Relaxed structures: TiSi2 on ZnTe(110)

The contact is strained to fit the semiconductor's face, in one or more orientations, and the learned potential PET-MAD chose the terminations. DFT then relaxed each cell, with the semiconductor's middle held.

A periodic cell with two interfaces (Si56Te48Ti31Zn47), relaxed in r2SCAN:
182
Lattice="-8.6474 0 0 -4.3237 -12.2293 0 4.159 0.6812 38.5588" pbc="T T T"
Te -10.809 -10.701 1.081
Te -6.486 -10.701 1.081
Zn -8.647 -6.115 1.081
Zn -4.324 -6.115 1.081
Te -6.486 -4.586 1.081
Te -2.162 -4.586 1.081
Zn -4.324 0 1.081
Zn 0 0 1.081
Zn -10.809 -9.172 3.243
Zn -6.486 -9.172 3.243
Te -8.647 -7.643 3.243
Te -4.324 -7.643 3.243
Zn -6.486 -3.057 3.243
Zn -2.162 -3.057 3.243
Te -8.647 -1.529 3.243
Te -4.324 -1.529 3.243
Te -10.809 -10.701 5.405
Te -6.486 -10.701 5.405
Zn -8.647 -6.115 5.405
Zn -4.324 -6.115 5.405
Te -6.486 -4.586 5.405
Te -2.162 -4.586 5.405
Zn -4.324 0 5.405
Zn 0 0 5.405
Te -4.335 -1.582 7.502
Zn -10.847 -9.171 7.59
Zn -6.469 -9.165 7.559
Te -8.657 -7.662 7.564
Te -4.331 -7.615 7.571
Zn -6.488 -3.128 7.621
Zn -2.152 -3.074 7.566
Te 0.016 -1.573 7.558
Zn -4.369 0.129 9.469
Te -6.466 -10.753 9.668
Zn -8.623 -6.069 9.659
Zn 0.025 -0.076 9.711
Te -10.857 -10.7 9.771
Zn -4.31 -6.125 9.775
Te -2.152 -4.564 9.754
Te -6.473 -4.583 9.852
Te -4.484 -1.448 11.611
Zn -6.556 -9.201 11.815
Te -4.246 -7.841 11.802
Te -8.77 -7.721 11.819
Zn -2.228 -2.843 11.776
Te 0.026 -1.443 12.062
Zn -2.137 -9.538 12.244
Zn -6.496 -3.205 12.262
Si -6.493 -5.401 13.711
Si -6.543 -10.655 13.771
Si -2.791 -4.072 13.789
Ti -4.268 -11.654 14.214
Ti -8.46 -9.082 14.177
Ti -4.271 -6.527 14.228
Ti -4.198 -1.816 14.249
Ti -8.615 -4.158 14.276
Si -10.715 -10.307 14.653
Si -6.316 -7.916 14.896
Si -6.413 -2.935 14.927
Si -2.06 -0.598 14.994
Si -1.888 -5.686 15.104
Si -8.53 -11.534 15.309
Si -4.195 -9.095 15.43
Si -8.439 -6.731 15.448
Si -4.37 -4.107 15.575
Si 0.102 -1.762 15.553
Ti -2.056 -7.917 16.225
Ti -2.047 -3.023 16.215
Ti -6.37 -0.533 16.167
Ti -6.344 -10.321 16.293
Ti -6.39 -5.412 16.3
Si -4.186 -11.561 16.966
Si -8.538 -9.116 16.954
Si -4.23 -6.672 17.001
Si 0.096 -4.223 17.01
Si -4.22 -1.771 17.005
Si -2.045 -10.337 17.524
Si -6.372 -7.885 17.531
Si -2.063 -5.445 17.596
Si -6.386 -2.984 17.562
Si -2.027 -0.552 17.557
Ti -8.535 -11.551 18.203
Ti -4.2 -9.115 18.219
Ti -8.528 -6.66 18.267
Ti -4.207 -4.215 18.275
Ti 0.118 -1.778 18.306
Si -6.368 -10.332 19.005
Si -2.051 -7.886 19.002
Si -6.371 -5.442 19.024
Si -2.047 -3.004 19.028
Si -6.36 -0.54 18.983
Si -4.203 -11.547 19.598
Si -8.534 -9.109 19.609
Si -4.196 -6.656 19.619
Si -4.207 -1.768 19.606
Si 0.103 -4.239 19.668
Ti -2.042 -10.325 20.335
Ti -6.375 -7.888 20.363
Ti -2.041 -5.454 20.446
Ti -6.387 -2.992 20.355
Ti -2.025 -0.556 20.365
Si -4.197 -9.089 21.022
Si -8.543 -11.553 21.065
Si -8.524 -6.685 21.148
Si -4.207 -4.211 21.094
Si 0.11 -1.783 21.097
Si -6.373 -10.326 21.58
Si -2.03 -7.894 21.667
Si -6.367 -5.471 21.658
Si -2.008 -2.988 21.718
Si -6.416 -0.563 21.655
Ti -4.238 -1.752 22.342
Ti -4.207 -11.513 22.365
Ti -8.526 -9.122 22.401
Ti -4.157 -6.647 22.354
Ti 0.134 -4.302 22.465
Si -6.326 -3.007 23.03
Si -2.036 -10.315 23.099
Si -2.165 -0.459 23.051
Si -6.363 -7.892 23.154
Si -2.077 -5.417 23.328
Si -4.193 -9.18 23.56
Si -8.555 -11.472 23.665
Si -4.245 -4.191 23.683
Si -8.47 -6.886 23.88
Ti -6.348 -10.341 24.342
Ti 2.213 -0.522 24.346
Ti -6.37 -5.472 24.356
Ti -2.084 -2.847 24.373
Ti -2.151 -7.918 24.462
Si 0.558 -2.821 24.602
Si -0.423 -0.589 24.598
Si -4.635 -7.248 24.885
Si -4.205 -1.503 24.939
Ti -0.64 -5.179 25.562
Zn -8.78 -11.712 26.436
Zn -4.519 -11.516 26.627
Te -2.247 -10.016 26.559
Zn -3.036 -6.41 26.589
Te -6.941 -4.046 26.642
Te -2.548 -3.799 26.898
Te -6.728 -10.051 26.969
Te -0.238 -6.862 28.595
Te -4.41 -7.016 28.842
Te -4.546 -0.833 28.819
Te -0.148 -0.816 28.82
Zn -2.232 -8.574 28.896
Zn 1.971 -2.373 28.919
Zn -6.72 -8.289 28.953
Zn -2.344 -2.243 29.024
Zn -0.18 -5.527 30.887
Zn -8.808 -11.557 30.995
Zn -4.498 -11.528 30.997
Te -2.312 -10.057 31.038
Te -6.666 -9.997 31
Zn -4.442 -5.45 30.969
Te -6.654 -3.973 30.991
Te -2.297 -3.919 31.035
Zn -6.65 -8.491 33.154
Zn -2.327 -8.491 33.154
Te -4.488 -6.962 33.154
Te -0.165 -6.962 33.154
Zn -2.327 -2.376 33.154
Zn 1.997 -2.376 33.154
Te -4.488 -0.847 33.154
Te -0.165 -0.847 33.154
Zn -8.812 -11.548 35.316
Zn -4.488 -11.548 35.316
Te -6.65 -10.019 35.316
Te -2.327 -10.019 35.316
Zn -4.488 -5.433 35.316
Zn -0.165 -5.433 35.316
Te -2.327 -3.905 35.316
Te 1.997 -3.905 35.316
Zn -6.65 -8.491 37.478
Zn -2.327 -8.491 37.478
Te -4.488 -6.962 37.478
Te -0.165 -6.962 37.478
Zn -2.327 -2.376 37.478
Zn 1.997 -2.376 37.478
Te -4.488 -0.847 37.478
Te -0.165 -0.847 37.478

A periodic cell with two interfaces (Si63Te49Ti37Zn44), relaxed in r2SCAN:
193
Lattice="-4.3237 6.1147 0 -12.9711 -6.1147 0 -4.0262 -0.8603 39.0624" pbc="T T T"
Te -10.809 -4.586 1.081
Zn -17.295 0 1.081
Zn -12.971 0 1.081
Zn -8.647 0 1.081
Zn -4.324 0 1.081
Te -10.809 1.529 1.081
Te -6.486 1.529 1.081
Te -2.162 1.529 1.081
Zn -15.133 -3.057 3.243
Zn -10.809 -3.057 3.243
Te -12.971 -1.529 3.243
Te -8.647 -1.529 3.243
Te -4.324 -1.529 3.243
Zn -10.809 3.057 3.243
Zn -6.486 3.057 3.243
Te -4.324 4.586 3.243
Te -10.809 -4.586 5.405
Zn -17.295 0 5.405
Zn -12.971 0 5.405
Zn -8.647 0 5.405
Zn -4.324 0 5.405
Te -10.809 1.529 5.405
Te -6.486 1.529 5.405
Te -2.162 1.529 5.405
Zn -10.827 3.224 7.4
Te -13.034 -1.624 7.52
Te -4.237 4.502 7.486
Zn -10.844 -3.085 7.632
Te -8.683 -1.483 7.585
Te -4.307 -1.474 7.581
Zn -6.447 3.106 7.555
Zn -15.107 -3.27 7.725
Te -10.972 1.489 9.317
Zn -8.601 0.353 9.453
Zn -17.186 -0.109 9.62
Zn -13.125 -0.038 9.592
Zn -4.302 0.119 9.697
Te -10.855 -4.552 9.872
Te -6.429 1.774 9.9
Te -14.989 -4.735 9.998
Te -16.851 -2.051 11.464
Zn -10.901 2.423 11.723
Te -4.928 -1.563 11.849
Te -12.971 -1.388 11.887
Te -9.051 0.31 12.18
Ti -6.49 3.566 12.355
Zn -10.794 -4.657 12.705
Si -8.568 -3.37 13
Ti -14.938 -3.495 13.201
Si -2.118 -0.143 13.159
Ti -6.48 0.565 13.333
Ti -10.648 -1.585 13.459
Ti -8.712 2.566 13.912
Ti -17.247 -1.362 14.003
Ti -12.982 0.411 14.007
Si -3.994 0.92 13.97
Si -12.415 -3.558 14.161
Si -7.939 -1.416 14.216
Si -6.023 2.676 14.658
Si -14.678 -1.484 14.815
Si -10.419 0.547 14.807
Si -5.537 -1.494 14.929
Si -13.967 -5.447 15.002
Si -9.85 -3.595 15.041
Si -16.355 -3.434 15.44
Si -12.113 -1.506 15.538
Si -7.81 0.658 15.509
Ti -11.499 2.639 15.64
Ti -7.178 4.766 15.551
Ti -15.77 0.595 15.705
Ti -5.116 0.651 16.239
Ti -13.768 -3.418 16.349
Ti -9.458 -1.417 16.299
Si -17.443 -1.411 16.504
Si -13.08 0.589 16.535
Si -8.8 2.679 16.469
Si -15.431 -5.472 17.056
Si -6.794 -1.398 17.067
Si -11.095 -3.459 17.18
Si -6.21 2.717 17.191
Si -14.88 -1.38 17.297
Si -10.543 0.644 17.285
Si -8.517 -3.423 17.846
Si -4.164 -1.37 17.798
Si -12.833 -5.458 17.877
Ti -16.501 -3.404 18.035
Ti -7.864 0.686 18.047
Ti -12.193 -1.377 18.108
Ti -10.146 2.729 18.644
Ti -14.476 0.675 18.693
Ti -5.833 4.757 18.655
Si -5.168 0.689 18.803
Si -13.817 -3.388 18.887
Si -9.506 -1.348 18.854
Si -7.455 2.746 19.416
Si -16.126 -1.356 19.488
Si -11.802 0.704 19.462
Si -15.571 -5.404 19.577
Si -6.926 -1.333 19.583
Si -11.257 -3.378 19.662
Si -9.243 0.724 20.206
Si -4.906 2.748 20.191
Si -13.55 -1.326 20.281
Ti -12.878 -5.394 20.429
Ti -8.577 -3.359 20.41
Ti -4.252 -1.32 20.351
Ti -15.203 -3.348 21.008
Ti -10.855 -1.305 21.03
Ti -6.548 0.737 20.969
Si -18.856 -1.302 21.202
Si -14.562 0.722 21.241
Si -10.223 2.796 21.2
Si -3.854 0.737 21.748
Si -8.175 -1.264 21.751
Si -12.534 -3.323 21.874
Si -7.636 2.819 21.932
Si -16.277 -1.287 22.045
Si -11.984 0.749 21.985
Si -5.616 -1.222 22.523
Si -14.276 -5.33 22.552
Si -9.929 -3.309 22.583
Ti -4.959 2.803 22.748
Ti -9.302 0.792 22.758
Ti -13.647 -1.318 22.867
Ti -15.925 0.803 23.373
Ti -11.611 2.842 23.376
Ti -7.211 4.83 23.397
Si -15.408 -3.301 23.51
Si -6.626 0.875 23.542
Si -10.937 -1.293 23.62
Si -9.004 2.893 24.006
Si -13.279 0.794 24.1
Si -8.376 -1.127 24.199
Si -3.994 0.767 24.172
Si -17.556 -1.257 24.255
Si -12.544 -3.307 24.484
Si -10.903 0.823 24.767
Ti -14.338 -5.203 25.039
Si -6.167 2.916 24.968
Ti -10.022 -3.261 25.114
Ti -5.681 -1.084 25.053
Si -14.498 -2.24 25.386
Ti -8.023 0.984 25.629
Ti -16.653 -3.565 25.809
Ti -12.283 -1.118 25.799
Si -8.051 3.738 25.96
Te -7.546 -2.641 26.192
Zn -16.77 -0.789 26.647
Te -14.581 0.752 27.086
Te -5.691 0.833 27.112
Te -10.268 0.701 27.308
Te -14.974 -5.574 27.539
Zn -10.281 -2.055 27.457
Te -16.984 -2.265 29.129
Te -12.616 -2.348 29.166
Te -8.343 3.804 29.271
Zn -14.811 -3.773 29.407
Zn -6.203 2.308 29.416
Zn -10.583 -4.097 29.452
Te -8.478 -2.41 29.537
Zn -10.492 2.411 29.574
Zn -12.66 -0.958 31.413
Te -14.847 -5.406 31.514
Zn -17.048 -0.87 31.454
Zn -3.999 -0.896 31.469
Te -10.556 0.658 31.526
Te -6.154 0.674 31.492
Zn -8.359 -0.772 31.575
Te -14.843 0.551 31.578
Zn -14.835 -3.918 33.658
Zn -10.512 -3.918 33.658
Te -16.997 -2.389 33.658
Te -12.674 -2.389 33.658
Te -8.35 -2.389 33.658
Zn -10.512 2.197 33.658
Zn -6.188 2.197 33.658
Te -8.35 3.726 33.658
Te -14.835 -5.446 35.82
Zn -16.997 -0.86 35.82
Zn -12.674 -0.86 35.82
Zn -8.35 -0.86 35.82
Zn -4.026 -0.86 35.82
Te -14.835 0.668 35.82
Te -10.512 0.668 35.82
Te -6.188 0.668 35.82
Zn -14.835 -3.918 37.981
Zn -10.512 -3.918 37.981
Te -16.997 -2.389 37.981
Te -12.674 -2.389 37.981
Te -8.35 -2.389 37.981
Zn -10.512 2.197 37.981
Zn -6.188 2.197 37.981
Te -8.35 3.726 37.981

A periodic cell with two interfaces (Si63Te49Ti36Zn46), relaxed in r2SCAN:
194
Lattice="-8.6474 0 0 -4.3237 -12.2293 0 0.2999 -0.2207 39.2715" pbc="T T T"
Zn -8.647 -12.229 1.081
Zn -4.324 -12.229 1.081
Te -10.809 -10.701 1.081
Te -6.486 -10.701 1.081
Zn -8.647 -6.115 1.081
Zn -4.324 -6.115 1.081
Te -6.486 -4.586 1.081
Te -2.162 -4.586 1.081
Zn -10.809 -9.172 3.243
Zn -6.486 -9.172 3.243
Te -8.647 -7.643 3.243
Te -4.324 -7.643 3.243
Zn -6.486 -3.057 3.243
Zn -2.162 -3.057 3.243
Te -8.647 -1.529 3.243
Te -4.324 -1.529 3.243
Zn -8.647 -12.229 5.405
Zn -4.324 -12.229 5.405
Te -10.809 -10.701 5.405
Te -6.486 -10.701 5.405
Zn -8.647 -6.115 5.405
Zn -4.324 -6.115 5.405
Te -6.486 -4.586 5.405
Te -2.162 -4.586 5.405
Zn -2.097 -2.808 7.254
Zn -10.863 -8.919 7.41
Te -4.403 -1.729 7.431
Zn -6.432 -9.01 7.497
Te -8.625 -7.488 7.649
Te -4.335 -7.448 7.642
Te -8.576 -1.522 7.609
Zn -6.549 -3.3 7.74
Te -10.667 -10.724 9.364
Zn -4.286 -0.105 9.376
Zn -4.395 -11.896 9.486
Te -6.682 -10.669 9.61
Zn -8.388 -6.09 9.948
Te -6.51 -4.221 10.21
Te -1.635 -4.368 10.774
Te -4.552 -8.534 11.223
Zn -10.805 -9.448 11.644
Te -4.048 -1.317 11.802
Te -8.294 -7.952 11.957
Te -8.357 -0.392 12.016
Zn -4.338 -4.302 12.074
Ti -8.258 -10.836 12.363
Ti -8.334 -3.076 12.379
Zn -3.931 -6.7 12.806
Ti -6.112 -8.796 13.546
Si -6.232 -11.461 13.65
Ti -1.905 -4.871 13.575
Ti -6.118 -0.837 13.634
Si -6.218 -3.549 13.695
Si -10.296 -10.421 13.788
Si -10.555 -7.507 13.836
Si -6.055 -6.036 13.824
Si -1.649 -2.292 13.77
Ti -3.959 -11.107 14.73
Si -8.339 -4.302 14.728
Ti -3.971 -2.78 14.717
Si -8.319 -12.264 14.793
Si -8.208 -9.652 14.807
Ti -8.286 -6.951 14.765
Si -4.03 -8.421 14.913
Si -8.229 -1.606 14.868
Si -3.942 -5.421 14.99
Ti -1.782 -0.79 15.917
Si -10.453 -11.76 16.031
Si -6.053 -10.245 16.011
Ti -10.411 -8.961 15.965
Si -6.125 -7.591 16.012
Si -10.398 -6.192 16.045
Si -1.821 -3.585 16.002
Si -6.1 -2.143 16.03
Ti -6.137 -4.849 16.069
Ti -8.253 -10.993 17.152
Si -3.92 -9.7 17.206
Si -8.267 -8.23 17.203
Ti -3.949 -6.926 17.21
Si -8.275 -5.615 17.218
Ti -8.281 -2.88 17.191
Si -3.927 -1.521 17.192
Si -8.281 -0.122 17.196
Si -3.967 -4.131 17.251
Si -6.104 -11.71 18.37
Si -10.403 -10.296 18.381
Ti -6.084 -8.958 18.37
Si -10.436 -7.65 18.384
Si -6.106 -6.21 18.417
Ti -1.795 -4.884 18.389
Si -6.124 -3.565 18.421
Si -1.768 -2.126 18.384
Ti -6.108 -0.819 18.386
Si -8.255 -12.32 19.542
Si -8.248 -9.68 19.535
Ti -3.929 -11.021 19.558
Si -3.928 -8.253 19.573
Ti -8.285 -6.933 19.569
Si -3.96 -5.596 19.591
Si -8.287 -4.186 19.587
Ti -3.938 -2.83 19.573
Si -8.268 -1.543 19.576
Si -6.081 -10.268 20.74
Ti -10.412 -8.989 20.741
Si -6.08 -7.636 20.721
Si -10.459 -6.212 20.747
Si -10.419 -11.743 20.756
Ti -6.12 -4.881 20.793
Si -1.786 -3.561 20.769
Si -6.12 -2.144 20.755
Ti -1.772 -0.799 20.769
Ti -8.249 -10.991 21.895
Si -3.935 -9.725 21.932
Si -8.215 -8.261 21.906
Si -8.306 -5.621 21.924
Si -3.948 -1.496 21.932
Si -12.574 -12.319 21.97
Ti -3.962 -6.935 22.03
Si -3.976 -4.129 21.967
Ti -8.275 -2.846 21.979
Si -10.349 -7.733 23.032
Ti -6.055 -8.906 23.139
Si -6.161 -6.173 23.111
Si -1.804 -2.069 23.138
Si -6.054 -11.623 23.199
Si -10.448 -10.379 23.16
Ti -1.824 -4.906 23.183
Si -6.143 -3.571 23.179
Ti -6.117 -0.861 23.171
Si -8.174 -12.222 24.209
Si -8.346 -9.752 24.196
Si -3.816 -8.455 24.251
Ti -8.257 -7.019 24.327
Ti -3.912 -11.024 24.42
Si -4.034 -5.306 24.376
Si -8.345 -4.268 24.373
Ti -4.037 -2.637 24.411
Si -8.232 -1.461 24.472
Si -10.715 -6.556 25.181
Ti -10.348 -9.027 25.436
Si -1.778 -3.389 25.427
Ti -6.239 -4.955 25.47
Ti -1.776 -0.793 25.529
Si -6.234 -2.254 25.576
Te -6.141 -7.941 25.868
Ti -8.253 -3.063 26.731
Zn -4.377 -0.964 26.737
Zn -4.166 -6.168 26.92
Zn -8.612 -6.641 27.022
Zn -8.245 -0.422 27.199
Te -10.47 -11.058 27.281
Te -6.149 -11.154 27.399
Te -1.865 -4.77 27.723
Te -6.47 -4.93 28.115
Te -4.02 -7.827 29.306
Te -8.409 -7.979 29.409
Zn -10.591 -9.473 29.462
Zn -6.15 -9.387 29.476
Te -4.037 -1.642 29.487
Te -8.313 -1.737 29.626
Zn -1.912 -3.103 29.816
Zn -6.101 -3.108 29.97
Zn -8.355 -6.427 31.612
Zn -4.005 -6.434 31.611
Te -10.529 -10.9 31.694
Te -6.205 -10.876 31.682
Te -1.859 -4.865 31.75
Zn -4.038 -0.19 31.701
Zn -12.698 -12.361 31.777
Te -6.173 -4.911 31.847
Zn -10.509 -9.393 33.867
Zn -6.186 -9.393 33.867
Te -8.348 -7.864 33.867
Te -4.024 -7.864 33.867
Zn -6.186 -3.278 33.867
Zn -1.862 -3.278 33.867
Te -8.348 -1.749 33.867
Te -4.024 -1.749 33.867
Te -10.509 -10.921 36.029
Te -6.186 -10.921 36.029
Zn -8.348 -6.335 36.029
Zn -4.024 -6.335 36.029
Te -6.186 -4.807 36.029
Te -1.862 -4.807 36.029
Zn -8.348 -0.221 36.029
Zn -4.024 -0.221 36.029
Zn -10.509 -9.393 38.191
Zn -6.186 -9.393 38.191
Te -8.348 -7.864 38.191
Te -4.024 -7.864 38.191
Zn -6.186 -3.278 38.191
Zn -1.862 -3.278 38.191
Te -8.348 -1.749 38.191
Te -4.024 -1.749 38.191

A periodic cell with two interfaces (Si73Te53Ti40Zn51), relaxed in r2SCAN:
217
Lattice="-8.6474 0 0 -4.3237 -12.2293 0 1.8413 6.0284 44.04" pbc="T T T"
Te -10.809 -10.701 1.081
Te -6.486 -10.701 1.081
Zn -8.647 -6.115 1.081
Zn -4.324 -6.115 1.081
Te -6.486 -4.586 1.081
Te -2.162 -4.586 1.081
Zn -8.647 0 1.081
Zn -4.324 0 1.081
Zn -10.809 -9.172 3.243
Zn -6.486 -9.172 3.243
Te -8.647 -7.643 3.243
Te -4.324 -7.643 3.243
Zn -6.486 -3.057 3.243
Zn -2.162 -3.057 3.243
Te -8.647 -1.529 3.243
Te -4.324 -1.529 3.243
Te -10.809 -10.701 5.405
Te -6.486 -10.701 5.405
Zn -8.647 -6.115 5.405
Zn -4.324 -6.115 5.405
Te -6.486 -4.586 5.405
Te -2.162 -4.586 5.405
Zn -8.647 0 5.405
Zn -4.324 0 5.405
Zn -6.469 -9.124 7.511
Te -4.338 -1.552 7.542
Zn -10.814 -9.197 7.603
Te -8.657 -7.648 7.582
Te -4.305 -7.624 7.559
Zn -6.508 -3.062 7.56
Zn -2.142 -3.033 7.559
Te -8.633 -1.508 7.573
Zn -4.265 0.151 9.548
Te -6.463 -10.598 9.649
Zn -8.669 -6.126 9.727
Zn -4.332 -6.055 9.693
Te -6.519 -4.593 9.732
Te -2.153 -4.583 9.726
Zn -0.036 0.077 9.712
Te -10.783 -10.634 9.825
Te -4.244 -1.541 11.716
Te -4.325 -7.636 11.823
Zn -6.489 -2.924 11.755
Te -8.713 -1.451 11.896
Zn -2.158 -3.214 12.017
Zn -10.745 -9.134 12.12
Te -8.805 -7.147 12.329
Te -2.429 1.392 12.837
Zn -6.507 -8.227 13.446
Si -2.856 -4.849 13.811
Si -6.664 1.376 13.895
Si -6.704 -3.785 13.981
Ti -8.829 -9.577 14.312
Ti -4.587 -2.287 14.325
Ti -0.231 0.247 14.262
Ti -8.947 -4.75 14.368
Ti -4.37 -6.973 14.462
Si -4.472 -9.548 15.102
Si -8.834 -2.226 15.116
Si -4.556 0.19 15.093
Si -8.852 -7.155 15.277
Si -4.664 -4.629 15.32
Si -6.715 -5.897 15.38
Si -6.683 -0.969 15.532
Si -2.365 1.432 15.531
Si -11.002 -8.382 15.571
Si -2.319 -3.331 15.621
Ti -6.652 -8.317 16.306
Ti -2.337 -5.88 16.304
Ti -2.356 -0.967 16.413
Ti -6.696 -3.393 16.493
Ti -6.662 1.457 16.502
Si -8.802 -9.551 17.085
Si -4.491 -7.098 17.145
Si -8.857 -4.653 17.088
Si -4.518 -2.179 17.119
Si -0.199 0.241 17.076
Si -4.517 -9.55 17.697
Si -8.853 -2.195 17.706
Si -4.506 0.254 17.728
Si -8.827 -7.111 17.768
Si -4.507 -4.63 17.819
Ti -10.995 -8.337 18.401
Ti -6.668 -5.863 18.354
Ti -2.361 -3.414 18.389
Ti -6.684 -0.974 18.398
Ti -2.345 1.456 18.425
Si -6.655 -8.309 19.129
Si -2.346 -5.876 19.137
Si -6.674 -3.423 19.196
Si -2.347 -0.982 19.166
Si -6.678 1.461 19.2
Si -4.51 -7.09 19.78
Si -8.844 -4.644 19.786
Si -4.512 -2.2 19.797
Si -0.192 0.244 19.787
Si -4.503 2.684 19.775
Ti -8.837 -7.091 20.504
Ti -4.514 -4.644 20.532
Ti -8.83 -2.207 20.521
Ti -4.507 0.247 20.521
Ti -0.193 2.692 20.519
Si -10.997 -8.319 21.192
Si -6.679 -5.867 21.177
Si -2.351 -3.418 21.183
Si -6.677 -0.972 21.186
Si -2.346 1.466 21.207
Si -6.674 -8.312 21.849
Si -2.354 -5.867 21.852
Si -6.676 -3.425 21.856
Si -2.347 -0.982 21.855
Si -6.676 1.471 21.878
Ti -4.51 -7.092 22.533
Ti -8.841 -4.649 22.519
Ti -4.508 -2.204 22.534
Ti -0.19 0.245 22.539
Ti -4.507 2.694 22.521
Si -8.844 -7.089 23.271
Si -4.512 -4.647 23.26
Si -8.827 -2.21 23.269
Si -4.522 0.25 23.271
Si -0.18 2.691 23.28
Si -11 -8.314 23.912
Si -6.68 -5.864 23.87
Si -2.345 -3.427 23.864
Si -6.677 -0.974 23.907
Si -2.348 1.469 23.876
Ti -6.684 -8.312 24.605
Ti -2.353 -5.861 24.63
Ti -6.68 -3.434 24.622
Ti -2.341 -0.98 24.598
Ti -6.676 1.471 24.66
Si -4.519 -7.09 25.309
Si -8.841 -4.641 25.338
Si -4.507 -2.203 25.279
Si -0.202 0.256 25.333
Si -4.502 2.68 25.281
Si -8.865 -7.105 25.928
Si -8.796 -2.187 25.922
Si -4.524 0.225 25.925
Si -4.507 -4.658 25.971
Si -0.171 2.7 25.971
Ti -6.705 -5.88 26.63
Ti -2.304 -3.417 26.616
Ti -2.358 1.465 26.642
Ti -11.005 -8.289 26.792
Ti -6.662 -0.97 26.76
Si -2.321 -0.98 27.331
Si -6.684 -8.327 27.362
Si -6.672 -3.463 27.407
Si -2.43 -5.813 27.502
Si -6.685 1.484 27.467
Si -4.425 -2.312 27.795
Si -4.616 -7.015 27.876
Si -8.791 -4.661 27.926
Si -0.193 0.33 27.936
Si -4.473 2.592 27.875
Ti -8.807 -7.173 28.658
Ti -8.846 -2.125 28.66
Ti -4.509 0.081 28.66
Ti -4.667 -4.644 28.759
Ti -0.167 2.829 28.774
Zn -2.121 -3.996 29.361
Zn -2.157 1.173 29.376
Te -6.568 -1.323 29.924
Te -11.009 -8.087 30.078
Te -6.675 -7.886 30.306
Te -2.448 -1.349 30.342
Zn -4.402 2.628 30.315
Te -4.63 -4.657 31.804
Te -9.032 -4.609 31.941
Te -0.249 1.634 32.032
Zn -2.491 -6.209 32.109
Zn -6.879 0.017 32.238
Zn -6.841 -6.06 32.259
Te -4.575 1.33 32.495
Zn -2.238 0.046 32.564
Zn -4.641 -3.151 34.123
Zn -8.98 -3.278 34.239
Te -6.844 -1.688 34.256
Zn -0.305 3.023 34.28
Te -6.811 4.562 34.323
Zn -4.641 3.091 34.443
Te -2.465 4.569 34.367
Te -2.444 -1.702 34.452
Te -4.64 -4.621 36.4
Zn -6.821 -0.13 36.438
Te -0.312 1.451 36.437
Zn -6.774 -6.163 36.523
Zn -2.497 -6.163 36.497
Te -8.955 -4.686 36.483
Zn -2.477 -0.061 36.525
Te -4.661 1.43 36.505
Zn -8.968 -3.144 38.635
Zn -4.644 -3.144 38.635
Te -6.806 -1.615 38.635
Te -2.482 -1.615 38.635
Zn -4.644 2.971 38.635
Zn -0.321 2.971 38.635
Te -6.806 4.5 38.635
Te -2.482 4.5 38.635
Zn -6.806 -6.201 40.797
Zn -2.482 -6.201 40.797
Te -8.968 -4.672 40.797
Te -4.644 -4.672 40.797
Zn -6.806 -0.086 40.797
Zn -2.482 -0.086 40.797
Te -4.644 1.442 40.797
Te -0.321 1.442 40.797
Zn -8.968 -3.144 42.959
Zn -4.644 -3.144 42.959
Te -6.806 -1.615 42.959
Te -2.482 -1.615 42.959
Zn -4.644 2.971 42.959
Zn -0.321 2.971 42.959
Te -6.806 4.5 42.959
Te -2.482 4.5 42.959
